Relaxed structures from a DFT study of Sc at the Σ11 (113)[1-10] symmetric tilt grain boundary in fcc Ir

They can include metastable forms and reference structures, such as a clean host or a free molecule. Learned potentials proposed many of the starting structures, and made any amorphous part.

A slab (153 Ir and 1 Sc atoms), relaxed in r2SCAN with the first 21 atoms held:
154
Lattice="9.5158 -4.5086 0 0 9.0173 0 0 0 37.1" pbc="T T F"
Ir 2.036 0.199 17.839
Ir 4.755 0.199 17.839
Ir 7.474 0.199 17.839
Ir 0.677 4.708 17.839
Ir 3.396 4.707 17.839
Ir 6.114 4.707 17.839
Ir 8.833 4.707 17.839
Ir 7.474 -2.278 19.133
Ir 0.677 2.231 19.133
Ir 3.396 2.231 19.133
Ir 6.114 2.231 19.133
Ir 8.833 2.231 19.133
Ir 2.036 6.739 19.133
Ir 4.755 6.739 19.133
Ir 2.036 0.206 20.416
Ir 4.755 0.206 20.416
Ir 7.474 0.206 20.416
Ir 0.677 4.715 20.416
Ir 3.396 4.715 20.416
Ir 6.114 4.715 20.416
Ir 8.833 4.715 20.416
Sc 3.394 2.116 6.163
Ir 4.759 -2.205 6.481
Ir 7.451 -2.176 6.504
Ir 0.592 2.331 6.487
Ir 6.197 2.332 6.488
Ir 8.855 2.332 6.503
Ir 2.03 6.813 6.481
Ir 8.813 -0.151 7.403
Ir 0.709 -0.139 7.352
Ir 6.079 -0.139 7.352
Ir 2.034 4.313 7.447
Ir 4.756 4.316 7.448
Ir 7.49 4.358 7.403
Ir 3.395 -0.24 7.463
Ir 2.063 1.841 8.608
Ir 4.727 1.841 8.608
Ir 6.099 -2.682 8.678
Ir 8.836 -2.683 8.683
Ir 7.469 1.826 8.682
Ir 0.691 6.335 8.675
Ir 3.395 6.285 8.664
Ir 2.036 -0.595 9.796
Ir 4.757 -0.594 9.797
Ir 7.464 -0.617 9.788
Ir 0.674 3.889 9.792
Ir 3.396 3.883 9.768
Ir 6.118 3.888 9.792
Ir 8.845 3.891 9.787
Ir 7.469 -3.076 10.939
Ir 3.394 1.444 10.932
Ir 8.835 1.433 10.939
Ir 2.035 5.94 10.95
Ir 0.663 1.432 10.959
Ir 6.125 1.434 10.959
Ir 4.753 5.94 10.951
Ir 3.394 -1.02 12.09
Ir 6.11 -1.027 12.106
Ir 8.829 -1.023 12.102
Ir 2.033 3.48 12.097
Ir 4.756 3.481 12.097
Ir 7.476 3.486 12.102
Ir 0.678 7.991 12.106
Ir 8.838 -3.481 13.267
Ir 2.04 1.027 13.271
Ir 4.75 1.027 13.272
Ir 7.469 1.028 13.267
Ir 0.677 5.534 13.275
Ir 3.396 5.534 13.277
Ir 6.114 5.534 13.276
Ir 4.753 -1.438 14.425
Ir 7.473 -1.436 14.429
Ir 0.675 3.073 14.428
Ir 3.395 3.071 14.424
Ir 6.115 3.073 14.428
Ir 8.833 3.072 14.429
Ir 2.036 7.579 14.425
Ir 0.678 0.618 15.577
Ir 3.395 0.618 15.579
Ir 6.112 0.618 15.577
Ir 8.828 0.62 15.573
Ir 2.036 5.126 15.579
Ir 4.753 5.126 15.58
Ir 7.477 5.129 15.574
Ir 6.116 -1.842 16.788
Ir 8.835 -1.84 16.784
Ir 2.037 2.668 16.787
Ir 4.757 2.668 16.787
Ir 7.474 2.669 16.785
Ir 0.677 7.176 16.787
Ir 3.396 7.175 16.786
Ir 6.114 -1.837 21.469
Ir 8.833 -1.837 21.468
Ir 2.036 2.672 21.469
Ir 4.755 2.672 21.469
Ir 7.473 2.672 21.468
Ir 0.677 7.181 21.469
Ir 3.395 7.18 21.469
Ir 0.676 0.622 22.691
Ir 3.395 0.622 22.691
Ir 6.114 0.622 22.691
Ir 8.833 0.622 22.69
Ir 2.036 5.131 22.691
Ir 4.754 5.131 22.691
Ir 7.473 5.13 22.69
Ir 4.755 -1.433 23.815
Ir 7.474 -1.434 23.815
Ir 0.677 3.075 23.816
Ir 3.396 3.075 23.816
Ir 6.114 3.075 23.816
Ir 8.833 3.075 23.815
Ir 2.036 7.584 23.816
Ir 8.833 -3.482 25.005
Ir 2.036 1.027 25.005
Ir 4.755 1.027 25.005
Ir 7.474 1.027 25.005
Ir 0.676 5.536 25.005
Ir 3.395 5.536 25.005
Ir 6.114 5.536 25.005
Ir 3.394 -1.023 26.151
Ir 6.113 -1.024 26.151
Ir 8.832 -1.024 26.151
Ir 2.035 3.485 26.151
Ir 4.753 3.485 26.151
Ir 7.472 3.485 26.151
Ir 0.675 7.994 26.151
Ir 7.474 -3.071 27.312
Ir 0.677 1.438 27.312
Ir 3.396 1.438 27.312
Ir 6.114 1.438 27.312
Ir 8.833 1.438 27.312
Ir 2.036 5.946 27.312
Ir 4.755 5.946 27.312
Ir 2.036 -0.642 28.427
Ir 4.755 -0.642 28.427
Ir 7.474 -0.642 28.427
Ir 0.677 3.866 28.427
Ir 3.395 3.866 28.427
Ir 6.114 3.866 28.427
Ir 8.833 3.866 28.427
Ir 6.112 -2.633 29.717
Ir 8.831 -2.633 29.716
Ir 2.034 1.876 29.717
Ir 4.753 1.876 29.716
Ir 7.471 1.876 29.717
Ir 0.674 6.384 29.717
Ir 3.393 6.384 29.716
Ir 0.677 -0.149 30.604
Ir 3.395 -0.149 30.604
Ir 6.114 -0.149 30.604
Ir 8.833 -0.149 30.604
Ir 2.036 4.36 30.604
Ir 4.755 4.36 30.604
Ir 7.474 4.36 30.604

A slab (154 Ir and 1 Sc atoms), relaxed in r2SCAN with the first 21 atoms held:
155
Lattice="9.5158 -4.5086 0 0 9.0173 0 0 0 37.1" pbc="T T F"
Ir 2.036 0.199 17.839
Ir 4.755 0.199 17.839
Ir 7.474 0.199 17.839
Ir 0.677 4.708 17.839
Ir 3.396 4.707 17.839
Ir 6.114 4.707 17.839
Ir 8.833 4.707 17.839
Ir 7.474 -2.278 19.133
Ir 0.677 2.231 19.133
Ir 3.396 2.231 19.133
Ir 6.114 2.231 19.133
Ir 8.833 2.231 19.133
Ir 2.036 6.739 19.133
Ir 4.755 6.739 19.133
Ir 2.036 0.206 20.416
Ir 4.755 0.206 20.416
Ir 7.474 0.206 20.416
Ir 0.677 4.715 20.416
Ir 3.396 4.715 20.416
Ir 6.114 4.715 20.416
Ir 8.833 4.715 20.416
Sc 2.039 0.299 5.18
Ir 2.035 6.8 6.446
Ir 4.766 -2.204 6.472
Ir 7.483 -2.193 6.493
Ir 0.681 2.32 6.48
Ir 3.391 2.321 6.48
Ir 6.105 2.314 6.492
Ir 8.822 2.303 6.471
Ir 0.653 -0.175 7.363
Ir 3.414 -0.175 7.366
Ir 6.114 -0.182 7.393
Ir 8.821 -0.151 7.378
Ir 2.034 4.335 7.388
Ir 7.469 4.324 7.395
Ir 4.763 4.358 7.379
Ir 6.117 -2.689 8.664
Ir 8.833 -2.705 8.667
Ir 2.035 1.803 8.659
Ir 4.754 1.804 8.666
Ir 7.471 1.82 8.665
Ir 0.675 6.346 8.661
Ir 3.397 6.347 8.66
Ir 2.037 -0.618 9.794
Ir 4.773 -0.62 9.818
Ir 7.48 -0.616 9.789
Ir 0.678 3.893 9.778
Ir 3.396 3.894 9.778
Ir 6.109 3.893 9.79
Ir 8.817 3.889 9.818
Ir 0.676 1.43 10.94
Ir 3.395 1.43 10.94
Ir 8.83 1.43 10.946
Ir 2.035 5.942 10.931
Ir 4.755 5.938 10.945
Ir 7.472 -3.077 10.953
Ir 6.113 1.432 10.953
Ir 3.395 -1.026 12.099
Ir 6.121 -1.027 12.109
Ir 8.835 -1.026 12.096
Ir 2.035 3.483 12.092
Ir 4.752 3.482 12.096
Ir 7.466 3.482 12.109
Ir 0.676 7.99 12.099
Ir 8.836 -3.484 13.276
Ir 2.036 1.024 13.276
Ir 4.753 1.024 13.275
Ir 7.476 1.024 13.273
Ir 0.679 5.533 13.272
Ir 3.393 5.533 13.272
Ir 6.113 5.533 13.273
Ir 4.752 -1.439 14.426
Ir 7.473 -1.438 14.424
Ir 0.678 3.071 14.423
Ir 3.394 3.07 14.423
Ir 6.114 3.071 14.425
Ir 8.835 3.07 14.426
Ir 2.036 7.579 14.427
Ir 0.675 0.618 15.578
Ir 3.395 0.618 15.578
Ir 6.114 0.618 15.578
Ir 8.832 0.617 15.577
Ir 2.035 5.126 15.576
Ir 4.755 5.126 15.577
Ir 7.472 5.127 15.578
Ir 6.116 -1.841 16.786
Ir 8.835 -1.841 16.786
Ir 2.037 2.667 16.787
Ir 4.756 2.668 16.786
Ir 7.474 2.668 16.786
Ir 0.677 7.176 16.787
Ir 3.398 7.175 16.788
Ir 6.114 -1.836 21.468
Ir 8.833 -1.836 21.468
Ir 2.036 2.672 21.468
Ir 4.755 2.672 21.468
Ir 7.473 2.672 21.468
Ir 0.676 7.181 21.468
Ir 3.395 7.181 21.468
Ir 0.677 0.623 22.691
Ir 3.395 0.623 22.69
Ir 6.114 0.623 22.69
Ir 8.833 0.623 22.69
Ir 2.036 5.132 22.69
Ir 4.755 5.132 22.69
Ir 7.474 5.132 22.69
Ir 4.755 -1.432 23.815
Ir 7.474 -1.432 23.815
Ir 0.677 3.077 23.815
Ir 3.396 3.076 23.815
Ir 6.114 3.077 23.815
Ir 8.833 3.077 23.815
Ir 2.036 7.585 23.815
Ir 8.833 -3.48 25.004
Ir 2.036 1.029 25.004
Ir 4.755 1.029 25.004
Ir 7.474 1.029 25.004
Ir 0.677 5.538 25.004
Ir 3.396 5.538 25.004
Ir 6.115 5.538 25.004
Ir 3.394 -1.021 26.151
Ir 6.113 -1.021 26.151
Ir 8.832 -1.021 26.151
Ir 2.035 3.487 26.151
Ir 4.754 3.487 26.151
Ir 7.473 3.487 26.151
Ir 0.676 7.996 26.151
Ir 7.474 -3.068 27.312
Ir 0.677 1.44 27.312
Ir 3.396 1.44 27.312
Ir 6.115 1.44 27.312
Ir 8.834 1.44 27.312
Ir 2.037 5.949 27.312
Ir 4.755 5.949 27.312
Ir 2.037 -0.64 28.426
Ir 4.755 -0.64 28.427
Ir 7.474 -0.64 28.427
Ir 0.677 3.869 28.426
Ir 3.396 3.869 28.426
Ir 6.115 3.869 28.427
Ir 8.834 3.869 28.427
Ir 6.112 -2.63 29.716
Ir 8.831 -2.63 29.716
Ir 2.034 1.879 29.716
Ir 4.753 1.879 29.716
Ir 7.472 1.879 29.716
Ir 0.675 6.387 29.716
Ir 3.394 6.387 29.716
Ir 0.677 -0.146 30.603
Ir 3.396 -0.146 30.603
Ir 6.115 -0.146 30.603
Ir 8.834 -0.146 30.603
Ir 2.037 4.363 30.603
Ir 4.755 4.363 30.603
Ir 7.474 4.363 30.603

A slab (153 Ir and 1 Sc atoms), relaxed in r2SCAN with the first 21 atoms held:
154
Lattice="9.5158 -4.5086 0 0 9.0173 0 0 0 37.1" pbc="T T F"
Ir 2.036 0.199 17.839
Ir 4.755 0.199 17.839
Ir 7.474 0.199 17.839
Ir 0.677 4.708 17.839
Ir 3.396 4.707 17.839
Ir 6.114 4.707 17.839
Ir 8.833 4.707 17.839
Ir 7.474 -2.278 19.133
Ir 0.677 2.231 19.133
Ir 3.396 2.231 19.133
Ir 6.114 2.231 19.133
Ir 8.833 2.231 19.133
Ir 2.036 6.739 19.133
Ir 4.755 6.739 19.133
Ir 2.036 0.206 20.416
Ir 4.755 0.206 20.416
Ir 7.474 0.206 20.416
Ir 0.677 4.715 20.416
Ir 3.396 4.715 20.416
Ir 6.114 4.715 20.416
Ir 8.833 4.715 20.416
Ir 4.755 -2.204 6.492
Ir 7.474 -2.204 6.492
Ir 0.677 2.305 6.492
Ir 3.395 2.305 6.492
Ir 6.114 2.305 6.492
Ir 8.833 2.305 6.492
Ir 2.036 6.813 6.492
Ir 0.674 -0.182 7.389
Ir 3.393 -0.182 7.389
Ir 6.112 -0.182 7.389
Ir 8.831 -0.182 7.388
Ir 2.033 4.327 7.389
Ir 4.752 4.327 7.388
Ir 7.471 4.327 7.389
Ir 6.114 -2.698 8.665
Ir 8.833 -2.698 8.665
Ir 2.036 1.811 8.665
Ir 4.755 1.811 8.665
Ir 7.473 1.811 8.665
Ir 0.676 6.319 8.665
Ir 3.395 6.319 8.665
Ir 2.037 -0.618 9.792
Ir 4.756 -0.618 9.792
Ir 7.475 -0.618 9.792
Ir 0.678 3.891 9.792
Ir 3.397 3.89 9.792
Ir 6.115 3.891 9.792
Ir 8.834 3.891 9.792
Ir 7.473 -3.078 10.942
Ir 0.676 1.431 10.942
Ir 3.394 1.431 10.942
Ir 6.113 1.431 10.942
Ir 8.832 1.431 10.942
Ir 2.035 5.939 10.942
Ir 4.754 5.939 10.942
Ir 3.395 -1.028 12.098
Ir 6.113 -1.028 12.098
Ir 8.832 -1.028 12.097
Ir 2.035 3.48 12.098
Ir 4.754 3.48 12.097
Ir 7.473 3.48 12.098
Ir 0.676 7.989 12.097
Ir 8.833 -3.485 13.275
Ir 2.036 1.023 13.275
Ir 4.755 1.023 13.275
Ir 7.474 1.023 13.275
Ir 0.677 5.532 13.275
Ir 3.396 5.532 13.275
Ir 6.114 5.532 13.275
Ir 4.755 -1.439 14.424
Ir 7.473 -1.439 14.425
Ir 0.676 3.07 14.425
Ir 3.395 3.07 14.425
Ir 6.114 3.07 14.424
Ir 8.833 3.07 14.424
Ir 2.036 7.578 14.424
Ir 0.676 0.616 15.578
Ir 3.394 0.617 15.578
Ir 6.113 0.617 15.578
Ir 8.832 0.616 15.578
Ir 2.035 5.125 15.578
Ir 4.754 5.125 15.578
Ir 7.473 5.125 15.577
Ir 6.115 -1.841 16.788
Ir 8.834 -1.842 16.787
Ir 2.037 2.667 16.787
Ir 4.756 2.667 16.786
Ir 7.475 2.667 16.788
Ir 0.678 7.175 16.787
Ir 3.397 7.175 16.787
Ir 6.114 -1.836 21.469
Ir 8.835 -1.836 21.469
Ir 2.037 2.671 21.471
Ir 4.755 2.673 21.469
Ir 7.475 2.672 21.469
Ir 0.678 7.18 21.469
Ir 3.395 7.18 21.469
Ir 0.677 0.623 22.689
Ir 3.395 0.624 22.69
Ir 6.108 0.623 22.689
Ir 8.833 0.621 22.686
Ir 2.036 5.132 22.691
Ir 4.756 5.129 22.687
Ir 7.48 5.132 22.69
Ir 4.751 -1.433 23.816
Ir 7.473 -1.431 23.818
Ir 0.678 3.076 23.82
Ir 3.395 3.076 23.82
Ir 6.116 3.077 23.818
Ir 8.837 3.076 23.814
Ir 2.036 7.589 23.823
Ir 8.824 -3.481 24.989
Ir 2.036 1.035 25.018
Ir 4.763 1.027 24.989
Ir 7.475 1.026 24.991
Ir 0.674 5.535 25.001
Ir 3.397 5.534 25.001
Ir 6.113 5.534 24.992
Ir 3.388 -1.014 26.156
Ir 6.111 -1.026 26.154
Ir 8.838 -1.022 26.158
Ir 2.034 3.487 26.182
Ir 4.747 3.487 26.159
Ir 7.474 3.483 26.154
Ir 0.68 8.003 26.156
Ir 7.473 -3.075 27.291
Ir 0.68 1.448 27.326
Ir 3.392 1.449 27.328
Ir 6.115 1.433 27.291
Ir 8.822 1.448 27.288
Ir 2.036 5.954 27.299
Ir 4.767 5.956 27.288
Ir 7.482 -0.651 28.436
Ir 4.74 -0.615 28.443
Ir 6.107 3.856 28.436
Ir 8.847 3.895 28.442
Ir 2.035 -0.605 28.473
Ir 0.684 3.87 28.46
Ir 3.386 3.871 28.459
Ir 0.638 6.375 29.61
Ir 3.433 6.373 29.61
Ir 8.779 -2.674 29.672
Ir 6.092 -2.646 29.715
Ir 4.807 1.832 29.668
Ir 7.491 1.863 29.716
Sc 2.038 1.925 30.004
Ir 6.146 -0.163 30.617
Ir 8.875 -0.165 30.624
Ir 4.711 4.342 30.622
Ir 7.442 4.345 30.618
Ir 0.651 -0.222 30.675
Ir 3.417 -0.226 30.675
Ir 2.033 4.502 30.685
